Relaxed crystal structures

Tl2Cu2SnS4 (Ibam), relaxed in r2SCAN:
{"group": "Ibam", "cell": {"a": 5.29, "b": 11.503, "c": 13.614}, "sites": [["Tl", "8j", 0.2364, 0.3789, 0], ["Cu", "8g", 0, 0.2748, 0.25], ["Sn", "4a", 0, 0, 0.25], ["S", "16k", 0.2328, 0.1308, 0.1448]]}

K2CuTaSe4 (Fddd), relaxed in r2SCAN:
{"group": "Fddd", "origin": 2, "cell": {"a": 5.728, "b": 13.65, "c": 24.193}, "sites": [["K", "16g", 0.125, 0.125, 0.4453], ["Cu", "8a", 0.125, 0.125, 0.125], ["Ta", "8b", 0.125, 0.125, 0.625], ["Se", "32h", 0.1187, 0.2727, 0.9319]]}

CsLa2CuSe4 (Cmcm), relaxed in r2SCAN:
{"group": "Cmcm", "cell": {"a": 4.335, "b": 15.165, "c": 14.849}, "sites": [["Cs", "4c", 0, 0.1041, 0.25], ["La", "8f", 0, 0.3653, 0.0603], ["Cu", "4c", 0, 0.8334, 0.25], ["Se", "4a", 0, 0, 0], ["Se", "4c", 0, 0.4186, 0.25], ["Se", "8f", 0, 0.2588, 0.6125]]}
